Relaxed structures from a DFT study of Hf in place of Zr at the 180° domain wall on (110) in polar orthorhombic (Pca21) Hf0.5Zr0.5O2

They can include metastable forms and reference structures, such as a clean host or a free molecule. Learned potentials proposed many of the starting structures, and made any amorphous part.

The defect with the wall at one place (Hf37O144Zr35), relaxed in r2SCAN+rVV10:
216
Lattice="10.1258 0 0 5.0629 7.2776 0 0.0004 -2.2373 32.5797" pbc="T T T"
O 2.204 2.006 0.043
O 7.266 2.006 0.043
Zr 7.656 3.932 0.726
Zr 12.719 3.932 0.726
Zr 2.404 0.144 0.838
Zr 7.467 0.144 0.839
O 4.567 2.888 1.029
O 9.63 2.889 1.029
O 6.295 5.62 1.021
O 11.358 5.62 1.021
O 8.837 5.658 1.115
O 13.9 5.658 1.115
O 3.733 0.572 2.463
O 8.796 0.572 2.463
O 6.973 3.265 2.524
O 12.036 3.265 2.524
O 1.193 0.6 2.635
O 6.256 0.599 2.635
Hf 5.019 6.085 2.752
Hf 10.082 6.085 2.752
Hf 5.043 2.304 2.905
Hf 10.105 2.304 2.905
O 4.415 4.245 3.404
O 9.478 4.246 3.404
O 6.91 5.749 3.756
O 11.973 5.748 3.756
Zr 2.499 0.446 4.335
Zr 7.562 0.446 4.335
Zr 7.574 3.958 4.452
Zr 12.637 3.958 4.453
O 3.78 2.114 4.632
O 8.843 2.114 4.632
O 6.298 2.23 4.715
O 11.361 2.23 4.715
O 9.417 6.65 4.667
O 14.48 6.65 4.667
O 3.776 4.302 6.127
O 8.839 4.302 6.127
O 1.808 -0.167 6.164
O 6.871 -0.167 6.164
O 6.291 4.424 6.202
O 11.354 4.424 6.202
Hf 5.04 2.583 6.384
Hf 10.103 2.583 6.385
Hf 5.023 6.088 6.514
Hf 10.086 6.088 6.514
O 4.384 0.774 7.035
O 9.447 0.774 7.035
O 6.93 2.276 7.383
O 11.993 2.276 7.383
Zr 7.559 4.228 7.939
Zr 12.622 4.228 7.939
Zr 2.469 0.455 8.088
Zr 7.532 0.455 8.088
O 8.787 5.937 8.199
O 13.85 5.937 8.199
O 4.452 3.227 8.304
O 9.514 3.227 8.304
O 6.235 5.959 8.387
O 11.298 5.959 8.387
O 1.206 0.88 9.722
O 6.269 0.88 9.722
O 3.757 0.927 9.822
O 8.82 0.927 9.822
O 7.079 3.588 9.797
O 12.142 3.588 9.797
Hf 9.969 6.402 9.996
Hf 15.032 6.402 9.996
Hf 5.107 2.604 10.124
Hf 10.17 2.604 10.124
O 4.739 4.528 10.748
O 9.802 4.528 10.748
O 7.91 6.121 10.883
O 12.973 6.121 10.883
Zr 2.46 0.768 11.567
Zr 7.523 0.769 11.567
Zr 7.711 4.259 11.678
Zr 12.774 4.259 11.678
O 0.483 -0.271 11.87
O 5.546 -0.271 11.87
O 3.82 2.458 11.861
O 8.883 2.458 11.862
O 6.342 2.494 11.955
O 11.404 2.494 11.955
O 6.377 4.688 13.298
O 11.44 4.688 13.298
O 3.14 0.103 13.367
O 8.202 0.103 13.368
O 8.919 4.715 13.479
O 13.981 4.715 13.479
Hf 5.095 2.924 13.591
Hf 10.158 2.924 13.591
Hf 5.068 -0.855 13.744
Hf 10.13 -0.855 13.744
O 5.702 1.083 14.244
O 10.765 1.083 14.243
O 3.212 2.581 14.603
O 8.274 2.581 14.603
Zr 7.61 4.564 15.174
Zr 12.673 4.564 15.175
Zr 2.534 0.801 15.298
Zr 7.597 0.801 15.298
O 1.268 -1.047 15.469
O 6.331 -1.048 15.469
O 5.763 3.481 15.501
O 10.826 3.481 15.502
O 3.814 -0.919 15.562
O 8.877 -0.919 15.563
O 6.332 1.136 16.974
O 11.395 1.137 16.973
O 8.304 3.961 16.986
O 13.366 3.962 16.987
O 3.816 1.254 17.084
O 8.879 1.254 17.085
Hf 5.081 -0.58 17.224
Hf 10.144 -0.579 17.224
Hf 5.08 2.932 17.351
Hf 10.143 2.931 17.352
O 5.758 4.879 17.84
O 10.82 4.879 17.841
O 3.241 -0.898 18.272
O 8.305 -0.898 18.275
Zr 2.55 1.069 18.813
Zr 7.613 1.067 18.815
Zr 7.611 4.589 18.931
Zr 12.674 4.588 18.933
O 6.336 2.746 19.07
O 11.399 2.746 19.072
O 5.769 -0.021 19.154
O 10.831 -0.019 19.153
O 3.823 2.872 19.187
O 8.884 2.872 19.188
O 3.259 0.482 20.627
O 8.312 0.484 20.636
O 6.34 4.913 20.599
O 11.402 4.914 20.602
O 8.886 5.039 20.721
O 13.949 5.041 20.72
Hf 5.088 3.202 20.855
Hf 10.144 3.202 20.857
Hf 5.088 -0.561 20.988
Hf 10.147 -0.559 20.989
O 5.788 1.395 21.475
O 10.839 1.393 21.47
O 3.254 2.888 21.904
O 8.31 2.882 21.912
Zr 7.617 4.849 22.444
Zr 12.682 4.853 22.444
Zr 2.558 1.098 22.566
Hf 7.617 1.091 22.564
O 1.28 -0.743 22.703
O 6.35 -0.736 22.703
O 3.83 -0.62 22.824
O 8.887 -0.61 22.824
O 5.77 3.773 22.783
O 10.838 3.769 22.784
O 6.353 1.427 24.227
O 11.41 1.425 24.238
O 3.831 1.553 24.35
O 8.887 1.553 24.335
O 8.318 4.268 24.26
O 13.383 4.269 24.258
Hf 5.091 -0.282 24.487
Hf 10.152 -0.283 24.486
Hf 5.093 3.227 24.619
Hf 10.152 3.226 24.618
O 5.771 5.184 25.103
O 10.834 5.183 25.101
O 3.249 -0.592 25.533
O 8.311 -0.593 25.532
Zr 2.56 1.365 26.079
Zr 7.625 1.365 26.074
Zr 7.624 4.885 26.194
Zr 12.688 4.884 26.194
O 6.346 3.044 26.336
O 11.408 3.046 26.337
O 5.774 0.291 26.42
O 10.834 0.289 26.422
O 3.829 3.159 26.45
O 8.892 3.156 26.449
O 3.257 0.766 27.911
O 8.319 0.766 27.91
O 6.348 5.216 27.862
O 11.41 5.217 27.861
O 8.896 5.348 27.945
O 13.958 5.349 27.946
Hf 5.081 3.506 28.121
Hf 10.144 3.506 28.121
Hf 5.098 -0.264 28.253
Hf 10.16 -0.265 28.254
O 5.745 1.704 28.769
O 10.81 1.705 28.769
O 8.259 3.202 29.124
O 13.322 3.202 29.125
Zr 7.623 5.152 29.679
Zr 12.686 5.152 29.679
Zr 2.588 1.38 29.83
Zr 7.651 1.381 29.829
O 1.331 -0.415 29.936
O 6.394 -0.415 29.936
O 5.668 4.153 30.043
O 10.731 4.153 30.043
O 3.882 -0.393 30.131
O 8.945 -0.393 30.131
O 3.849 1.806 31.463
O 8.912 1.806 31.462
O 8.1 4.513 31.537
O 13.163 4.513 31.537
O 6.36 1.852 31.56
O 11.423 1.853 31.56
Hf 5.212 0.049 31.736
Hf 10.275 0.049 31.736
Hf 5.01 3.529 31.862
Hf 10.073 3.529 31.862
O 0.315 -1.826 32.486
O 5.379 -1.826 32.486

The defect with the wall at one place (Hf37O144Zr35), relaxed in r2SCAN+rVV10:
216
Lattice="10.1258 0 0 5.0629 7.2776 0 0.0004 -2.2373 32.5797" pbc="T T T"
O 2.263 2.008 0.038
O 7.327 2.008 0.038
Zr 7.715 3.933 0.722
Zr 12.777 3.933 0.722
Zr 2.464 0.146 0.833
Zr 7.527 0.146 0.833
O 4.628 2.893 1.024
O 9.691 2.893 1.025
O 6.355 5.622 1.016
O 11.418 5.622 1.016
O 8.896 5.659 1.11
O 13.959 5.659 1.11
O 3.798 0.574 2.453
O 8.861 0.574 2.453
O 7.035 3.267 2.522
O 12.098 3.267 2.522
O 1.256 0.601 2.634
O 6.319 0.601 2.634
Hf 5.079 6.088 2.746
Hf 10.142 6.088 2.746
Hf 5.107 2.309 2.899
Hf 10.17 2.309 2.899
O 4.472 4.247 3.398
O 9.535 4.247 3.398
O 6.963 5.745 3.758
O 12.026 5.745 3.757
Zr 2.564 0.45 4.329
Zr 7.627 0.45 4.329
Zr 7.64 3.965 4.453
Zr 12.703 3.965 4.453
O 3.844 2.117 4.624
O 8.906 2.117 4.624
O 6.36 2.245 4.717
O 11.423 2.245 4.718
O 9.475 6.645 4.657
O 14.538 6.645 4.656
O 1.871 -0.152 6.142
O 6.933 -0.153 6.141
O 3.842 4.3 6.128
O 8.905 4.301 6.128
O 6.358 4.418 6.239
O 11.421 4.417 6.24
Hf 5.093 2.584 6.379
Hf 10.156 2.584 6.38
Hf 5.094 6.095 6.506
Hf 10.157 6.095 6.506
O 4.416 0.765 6.996
O 9.479 0.765 6.995
O 6.932 2.265 7.427
O 11.994 2.266 7.431
Zr 7.624 4.232 7.968
Zr 12.687 4.231 7.97
Zr 2.563 0.474 8.088
Zr 7.626 0.475 8.086
O 8.901 5.91 8.227
O 13.963 5.91 8.226
O 4.405 3.144 8.308
O 9.469 3.144 8.309
O 6.351 6.036 8.342
O 11.416 6.035 8.343
O 3.836 0.8 9.757
O 8.898 0.8 9.755
O 6.915 3.646 9.782
O 11.989 3.648 9.792
O 1.288 0.928 9.875
O 6.351 0.926 9.876
Hf 5.086 6.366 10.01
Hf 10.156 6.366 10.013
Hf 5.086 2.604 10.143
Hf 10.153 2.605 10.144
O 4.386 4.559 10.631
O 9.461 4.557 10.624
O 11.99 6.046 11.068
O 6.92 6.053 11.06
Zr 2.555 0.74 11.599
Zr 7.62 0.736 11.599
Zr 7.617 4.262 11.721
Hf 12.683 4.255 11.72
O 4.399 -0.344 11.939
O 9.468 -0.34 11.938
O 3.825 2.429 11.858
O 8.894 2.421 11.858
O 6.344 2.545 11.98
O 11.413 2.554 11.98
O 1.854 0.156 13.413
O 6.919 0.156 13.415
O 8.89 4.59 13.394
O 13.947 4.592 13.382
O 6.343 4.718 13.505
O 11.413 4.718 13.49
Hf 5.083 2.883 13.643
Hf 10.148 2.882 13.642
Hf 5.085 -0.887 13.774
Hf 10.144 -0.885 13.774
O 4.403 1.071 14.256
O 9.466 1.071 14.259
O 6.925 2.573 14.689
O 11.988 2.573 14.688
Zr 7.614 4.53 15.234
Zr 12.675 4.53 15.229
Zr 2.55 0.772 15.349
Zr 7.612 0.772 15.35
O 8.892 6.212 15.493
O 13.954 6.21 15.492
O 1.283 -0.953 15.606
O 6.345 -0.956 15.604
O 4.4 3.456 15.575
O 9.466 3.455 15.578
O 3.827 1.106 17.016
O 8.889 1.105 17.017
O 6.341 1.237 17.101
O 11.405 1.237 17.101
O 6.918 3.931 17.066
O 11.982 3.932 17.065
Hf 5.093 -0.605 17.277
Hf 10.156 -0.605 17.277
Hf 5.076 2.902 17.409
Hf 10.14 2.901 17.41
O 4.429 4.87 17.925
O 9.491 4.87 17.925
O 1.915 -0.909 18.28
O 6.978 -0.909 18.28
Zr 2.551 1.041 18.835
Zr 7.614 1.041 18.835
Zr 7.586 4.547 18.985
Zr 12.649 4.547 18.984
O 3.78 2.751 19.092
O 8.843 2.752 19.092
O 4.506 0.041 19.198
O 9.569 0.041 19.199
O 6.292 2.773 19.287
O 11.355 2.773 19.287
O 6.325 4.972 20.618
O 11.388 4.972 20.618
O 2.074 0.401 20.693
O 7.137 0.401 20.693
O 8.877 5.019 20.716
O 13.94 5.019 20.716
Hf 4.963 3.215 20.892
Hf 10.025 3.215 20.892
Hf 5.164 -0.582 21.018
Hf 10.227 -0.582 21.018
O 4.796 1.341 21.642
O 9.858 1.341 21.642
O 7.97 2.935 21.779
O 13.033 2.935 21.779
Zr 7.58 4.861 22.462
Zr 12.643 4.861 22.461
Zr 2.707 1.073 22.574
Zr 7.77 1.073 22.574
O 3.879 -0.729 22.756
O 8.942 -0.729 22.756
O 5.607 3.818 22.765
O 10.67 3.818 22.765
O 1.336 -0.691 22.851
O 6.399 -0.691 22.851
O 6.44 1.5 24.198
O 11.503 1.5 24.198
O 8.263 4.194 24.26
O 13.326 4.194 24.259
O 3.917 1.528 24.371
O 8.98 1.528 24.371
Hf 5.154 -0.264 24.487
Hf 10.217 -0.264 24.488
Hf 5.131 3.233 24.64
Hf 10.194 3.233 24.64
O 5.758 5.174 25.139
O 10.821 5.174 25.139
O 3.263 -0.601 25.491
O 8.326 -0.601 25.491
Zr 2.611 1.374 26.07
Zr 7.674 1.374 26.07
Zr 7.662 4.886 26.188
Zr 12.725 4.886 26.188
O 5.819 0.301 26.402
O 10.882 0.301 26.402
O 6.393 3.042 26.367
O 11.456 3.042 26.367
O 3.876 3.158 26.45
O 8.939 3.158 26.45
O 3.303 0.761 27.899
O 8.366 0.761 27.899
O 6.397 5.23 27.862
O 11.46 5.23 27.862
O 8.946 5.351 27.937
O 14.009 5.352 27.937
Hf 5.133 3.511 28.12
Hf 10.196 3.511 28.12
Hf 5.15 -0.262 28.25
Hf 10.213 -0.262 28.25
O 5.79 1.702 28.77
O 10.853 1.702 28.77
O 8.306 3.204 29.118
O 13.369 3.204 29.118
Zr 7.678 5.155 29.674
Zr 12.74 5.155 29.674
Zr 2.642 1.383 29.824
Zr 7.705 1.383 29.824
O 1.387 -0.413 29.934
O 6.45 -0.413 29.934
O 5.722 4.155 30.039
O 10.785 4.155 30.039
O 3.939 -0.391 30.122
O 9.002 -0.391 30.122
O 3.905 1.807 31.456
O 8.968 1.807 31.456
O 8.158 4.515 31.532
O 13.221 4.515 31.532
O 6.418 1.854 31.556
O 11.48 1.854 31.556
Hf 5.269 0.051 31.73
Hf 10.331 0.051 31.73
Hf 5.067 3.531 31.859
Hf 10.13 3.531 31.859
O 0.373 -1.823 32.482
O 5.436 -1.823 32.482

The defect with the wall at one place (Hf37O144Zr35), relaxed in r2SCAN+rVV10:
216
Lattice="10.1258 0 0 5.0629 7.2776 0 0.0004 -2.2373 32.5797" pbc="T T T"
O 2.202 2.005 0.044
O 7.264 2.005 0.044
Zr 7.654 3.931 0.727
Zr 12.717 3.931 0.727
Zr 2.401 0.143 0.84
Zr 7.464 0.143 0.84
O 4.565 2.888 1.03
O 9.628 2.888 1.031
O 6.293 5.619 1.022
O 11.355 5.619 1.022
O 8.835 5.657 1.117
O 13.898 5.657 1.117
O 3.731 0.571 2.464
O 8.794 0.571 2.464
O 6.972 3.264 2.526
O 12.034 3.264 2.526
O 1.191 0.599 2.637
O 6.254 0.599 2.636
Hf 5.017 6.084 2.753
Hf 10.08 6.084 2.754
Hf 5.041 2.304 2.906
Hf 10.103 2.303 2.906
O 4.413 4.245 3.405
O 9.476 4.245 3.405
O 6.908 5.748 3.758
O 11.971 5.748 3.757
Zr 2.497 0.445 4.336
Zr 7.56 0.445 4.336
Zr 7.572 3.957 4.454
Zr 12.635 3.957 4.454
O 3.779 2.113 4.633
O 8.841 2.113 4.633
O 6.296 2.229 4.716
O 11.359 2.229 4.716
O 9.415 6.65 4.668
O 14.478 6.65 4.668
O 3.775 4.301 6.128
O 8.837 4.301 6.128
O 1.806 -0.168 6.166
O 6.869 -0.168 6.166
O 6.289 4.423 6.203
O 11.352 4.423 6.203
Hf 5.038 2.582 6.386
Hf 10.101 2.582 6.386
Hf 5.022 6.087 6.516
Hf 10.084 6.087 6.516
O 4.383 0.773 7.037
O 9.445 0.773 7.036
O 6.928 2.275 7.384
O 11.991 2.275 7.384
Zr 7.558 4.226 7.94
Zr 12.62 4.227 7.939
Zr 2.468 0.454 8.09
Zr 7.53 0.454 8.089
O 8.786 5.937 8.202
O 13.848 5.937 8.2
O 4.45 3.226 8.305
O 9.512 3.226 8.305
O 6.233 5.958 8.389
O 11.297 5.958 8.388
O 1.205 0.878 9.723
O 6.267 0.879 9.722
O 3.755 0.926 9.823
O 8.818 0.926 9.823
O 7.077 3.588 9.799
O 12.14 3.587 9.797
Hf 9.969 6.4 9.997
Hf 15.028 6.401 9.997
Hf 5.105 2.603 10.125
Hf 10.169 2.602 10.124
O 4.735 4.527 10.748
O 9.802 4.525 10.748
O 7.914 6.12 10.889
O 12.968 6.12 10.884
Zr 2.459 0.766 11.57
Zr 7.52 0.768 11.569
Zr 7.71 4.257 11.68
Zr 12.77 4.257 11.678
O 0.483 -0.272 11.871
O 5.542 -0.27 11.872
O 3.818 2.456 11.863
O 8.882 2.456 11.863
O 6.339 2.494 11.957
O 11.403 2.493 11.955
O 6.374 4.687 13.298
O 11.438 4.686 13.296
O 3.136 0.108 13.376
O 8.209 0.103 13.367
O 8.917 4.713 13.479
O 13.98 4.711 13.48
Hf 5.089 2.919 13.593
Hf 10.159 2.919 13.592
Hf 5.065 -0.856 13.746
Hf 10.133 -0.859 13.745
O 5.708 1.081 14.242
O 10.782 1.083 14.248
O 3.207 2.571 14.613
O 8.276 2.578 14.602
Zr 7.612 4.561 15.173
Zr 12.672 4.556 15.173
Hf 2.529 0.79 15.295
Zr 7.598 0.797 15.297
O 6.33 -1.05 15.469
O 1.274 -1.043 15.469
O 5.761 3.482 15.5
O 10.82 3.486 15.5
O 3.81 -0.913 15.56
O 8.879 -0.923 15.56
O 6.331 1.137 16.97
O 11.399 1.139 16.96
O 8.304 3.961 16.984
O 13.364 3.961 16.987
O 3.81 1.252 17.066
O 8.88 1.253 17.081
Hf 5.08 -0.581 17.219
Hf 10.145 -0.58 17.221
Hf 5.077 2.929 17.347
Hf 10.144 2.93 17.348
O 5.756 4.877 17.837
O 10.819 4.878 17.841
O 3.24 -0.899 18.268
O 8.303 -0.899 18.269
Zr 2.551 1.067 18.804
Zr 7.612 1.068 18.809
Zr 7.611 4.588 18.928
Zr 12.674 4.588 18.929
O 5.765 -0.018 19.148
O 10.831 -0.017 19.146
O 6.336 2.747 19.068
O 11.399 2.745 19.068
O 3.822 2.868 19.183
O 8.885 2.871 19.184
O 3.249 0.48 20.623
O 8.312 0.479 20.624
O 6.338 4.916 20.598
O 11.402 4.916 20.598
O 8.885 5.041 20.716
O 13.948 5.041 20.715
Hf 5.085 3.205 20.851
Hf 10.147 3.206 20.851
Hf 5.083 -0.558 20.984
Hf 10.147 -0.558 20.983
O 5.77 1.394 21.468
O 10.832 1.394 21.468
O 3.25 2.891 21.9
O 8.313 2.89 21.901
Zr 7.616 4.855 22.442
Zr 12.679 4.855 22.442
Zr 2.554 1.1 22.563
Zr 7.617 1.1 22.564
O 1.277 -0.742 22.7
O 6.34 -0.742 22.701
O 3.825 -0.617 22.822
O 8.888 -0.618 22.822
O 5.773 3.767 22.781
O 10.836 3.767 22.782
O 6.345 1.425 24.237
O 11.408 1.425 24.237
O 3.827 1.554 24.348
O 8.89 1.553 24.348
O 8.317 4.267 24.257
O 13.38 4.268 24.256
Hf 5.086 -0.283 24.487
Hf 10.15 -0.283 24.487
Hf 5.089 3.227 24.618
Hf 10.153 3.228 24.618
O 5.77 5.183 25.101
O 10.833 5.183 25.101
O 3.246 -0.593 25.532
O 8.309 -0.593 25.532
Zr 2.558 1.364 26.078
Zr 7.621 1.364 26.078
Zr 7.622 4.884 26.194
Zr 12.685 4.884 26.194
O 6.343 3.045 26.337
O 11.406 3.045 26.337
O 5.771 0.287 26.423
O 10.834 0.287 26.423
O 3.827 3.159 26.45
O 8.889 3.159 26.45
O 3.255 0.765 27.911
O 8.318 0.765 27.912
O 6.346 5.215 27.862
O 11.409 5.215 27.862
O 8.894 5.348 27.947
O 13.957 5.348 27.947
Hf 5.079 3.506 28.122
Hf 10.142 3.506 28.122
Hf 5.096 -0.265 28.255
Hf 10.159 -0.266 28.255
O 5.745 1.704 28.769
O 10.808 1.704 28.769
O 8.257 3.201 29.126
O 13.32 3.202 29.125
Zr 7.621 5.151 29.68
Zr 12.684 5.151 29.68
Zr 2.586 1.38 29.83
Zr 7.649 1.38 29.83
O 1.329 -0.416 29.937
O 6.392 -0.416 29.937
O 5.666 4.152 30.044
O 10.729 4.152 30.044
O 3.88 -0.393 30.133
O 8.943 -0.394 30.133
O 3.847 1.805 31.464
O 8.909 1.805 31.464
O 8.098 4.512 31.539
O 13.161 4.512 31.538
O 6.358 1.852 31.562
O 11.421 1.852 31.562
Hf 5.209 0.049 31.738
Hf 10.273 0.048 31.738
Hf 5.008 3.529 31.863
Hf 10.07 3.529 31.863
O 0.313 -1.826 32.488
O 5.376 -1.826 32.487

The defect with the wall at one place (Hf37O144Zr35), relaxed in r2SCAN+rVV10:
216
Lattice="10.1258 0 0 5.0629 7.2776 0 0.0004 -2.2373 32.5797" pbc="T T T"
O 2.204 2.005 0.046
O 7.267 2.005 0.046
Zr 7.655 3.93 0.729
Zr 12.718 3.931 0.729
Zr 2.404 0.143 0.84
Zr 7.467 0.143 0.84
O 4.568 2.89 1.032
O 9.631 2.89 1.032
O 6.295 5.619 1.023
O 11.358 5.619 1.023
O 8.837 5.656 1.117
O 13.9 5.656 1.117
O 3.737 0.572 2.46
O 8.8 0.572 2.46
O 6.974 3.264 2.529
O 12.037 3.264 2.529
O 1.195 0.599 2.64
O 6.258 0.599 2.64
Hf 5.018 6.085 2.753
Hf 10.081 6.085 2.753
Hf 5.045 2.306 2.906
Hf 10.108 2.306 2.906
O 4.41 4.245 3.406
O 9.473 4.245 3.406
O 6.902 5.742 3.763
O 11.965 5.742 3.763
Zr 2.502 0.447 4.335
Zr 7.565 0.447 4.335
Zr 7.576 3.961 4.46
Zr 12.639 3.961 4.46
O 3.78 2.115 4.632
O 8.843 2.115 4.632
O 6.296 2.241 4.723
O 11.359 2.241 4.723
O 9.412 6.642 4.663
O 14.475 6.642 4.663
O 1.807 -0.156 6.147
O 6.87 -0.156 6.146
O 3.776 4.298 6.139
O 8.838 4.299 6.139
O 6.293 4.416 6.241
O 11.356 4.416 6.24
Hf 5.031 2.582 6.387
Hf 10.093 2.582 6.387
Hf 5.028 6.091 6.515
Hf 10.091 6.091 6.514
O 4.357 0.763 7.005
O 9.42 0.763 7.004
O 6.877 2.268 7.427
O 11.94 2.268 7.427
Zr 7.558 4.227 7.974
Zr 12.62 4.228 7.974
Zr 2.495 0.468 8.09
Zr 7.558 0.468 8.089
O 8.835 5.907 8.236
O 13.899 5.907 8.236
O 4.345 3.149 8.319
O 9.408 3.149 8.319
O 6.287 6.021 8.344
O 11.35 6.021 8.342
O 3.767 0.801 9.759
O 8.831 0.801 9.758
O 1.22 0.932 9.843
O 6.283 0.933 9.841
O 6.858 3.628 9.808
O 11.922 3.628 9.806
Hf 5.035 6.368 10.019
Hf 10.097 6.368 10.018
Hf 5.017 2.596 10.153
Hf 10.081 2.596 10.152
O 4.369 4.566 10.666
O 9.431 4.566 10.666
O 6.917 6.065 11.026
O 11.982 6.064 11.019
Zr 2.491 0.735 11.58
Zr 7.554 0.736 11.575
Zr 7.525 4.241 11.727
Zr 12.589 4.242 11.725
O 3.719 2.446 11.835
O 8.782 2.447 11.833
O 4.445 -0.264 11.94
O 9.507 -0.265 11.94
O 6.231 2.468 12.029
O 11.294 2.469 12.027
O 2.013 0.11 13.444
O 7.067 0.1 13.432
O 6.266 4.668 13.359
O 11.329 4.667 13.357
O 8.817 4.713 13.457
O 13.879 4.708 13.458
Hf 4.899 2.909 13.634
Hf 9.965 2.909 13.632
Hf 0.044 -0.887 13.76
Hf 5.103 -0.889 13.758
O 4.717 1.033 14.386
O 9.784 1.035 14.379
O 2.838 2.624 14.535
O 7.904 2.631 14.518
Zr 7.521 4.555 15.203
Zr 12.582 4.55 15.202
Hf 2.66 0.76 15.316
Zr 7.71 0.767 15.311
O 3.816 -1.032 15.497
O 8.884 -1.037 15.495
O 5.543 3.516 15.504
O 10.6 3.521 15.503
O 1.285 -0.987 15.588
O 6.34 -0.996 15.588
O 6.377 1.198 16.931
O 11.446 1.2 16.914
O 8.201 3.888 17.001
O 13.266 3.891 17.004
O 3.853 1.223 17.098
O 8.921 1.223 17.111
Hf 5.097 -0.568 17.223
Hf 10.16 -0.565 17.22
Hf 5.067 2.931 17.377
Hf 10.133 2.93 17.375
O 5.703 4.871 17.874
O 10.765 4.87 17.877
O 3.212 -0.909 18.234
O 8.274 -0.909 18.235
Zr 2.549 1.073 18.802
Zr 7.612 1.073 18.806
Zr 7.599 4.587 18.929
Zr 12.662 4.588 18.929
O 5.761 -0.007 19.133
O 10.826 -0.005 19.129
O 6.333 2.741 19.102
O 11.396 2.738 19.1
O 3.816 2.863 19.193
O 8.879 2.866 19.193
O 3.24 0.47 20.617
O 8.305 0.47 20.618
O 6.333 4.927 20.603
O 11.396 4.925 20.604
O 8.881 5.041 20.714
O 13.945 5.041 20.713
Hf 5.083 3.207 20.855
Hf 10.146 3.208 20.855
Hf 5.082 -0.559 20.983
Hf 10.146 -0.558 20.981
O 5.759 1.388 21.474
O 10.822 1.388 21.474
O 3.243 2.889 21.9
O 8.306 2.888 21.9
Zr 7.615 4.856 22.442
Zr 12.678 4.856 22.442
Zr 2.551 1.098 22.562
Zr 7.615 1.098 22.563
O 1.276 -0.743 22.703
O 6.339 -0.743 22.704
O 3.826 -0.618 22.818
O 8.889 -0.619 22.817
O 5.771 3.767 22.783
O 10.834 3.766 22.783
O 6.345 1.425 24.238
O 11.408 1.424 24.238
O 3.826 1.552 24.347
O 8.889 1.552 24.347
O 8.317 4.267 24.257
O 13.38 4.267 24.257
Hf 5.086 -0.284 24.487
Hf 10.149 -0.284 24.487
Hf 5.089 3.226 24.62
Hf 10.152 3.227 24.62
O 5.769 5.182 25.103
O 10.831 5.182 25.103
O 3.245 -0.594 25.531
O 8.308 -0.594 25.53
Zr 2.558 1.363 26.079
Zr 7.621 1.363 26.079
Zr 7.622 4.883 26.194
Zr 12.685 4.883 26.194
O 6.343 3.044 26.338
O 11.406 3.044 26.338
O 5.771 0.286 26.423
O 10.834 0.286 26.423
O 3.826 3.158 26.451
O 8.889 3.157 26.451
O 3.255 0.764 27.912
O 8.318 0.764 27.912
O 6.346 5.215 27.863
O 11.409 5.215 27.863
O 8.894 5.348 27.947
O 13.957 5.348 27.947
Hf 5.079 3.505 28.123
Hf 10.142 3.505 28.123
Hf 5.097 -0.266 28.256
Hf 10.16 -0.266 28.256
O 5.745 1.703 28.77
O 10.808 1.703 28.77
O 8.258 3.201 29.126
O 13.321 3.201 29.126
Zr 7.622 5.151 29.681
Zr 12.685 5.151 29.681
Zr 2.587 1.379 29.831
Zr 7.65 1.379 29.831
O 1.331 -0.416 29.938
O 6.394 -0.416 29.938
O 5.667 4.151 30.045
O 10.73 4.151 30.045
O 3.881 -0.394 30.134
O 8.944 -0.394 30.134
O 3.848 1.805 31.465
O 8.911 1.805 31.465
O 8.1 4.512 31.539
O 13.163 4.512 31.539
O 6.36 1.851 31.563
O 11.423 1.851 31.563
Hf 5.211 0.048 31.738
Hf 10.274 0.048 31.738
Hf 5.009 3.528 31.864
Hf 10.072 3.528 31.864
O 0.316 -1.826 32.488
O 5.379 -1.826 32.488
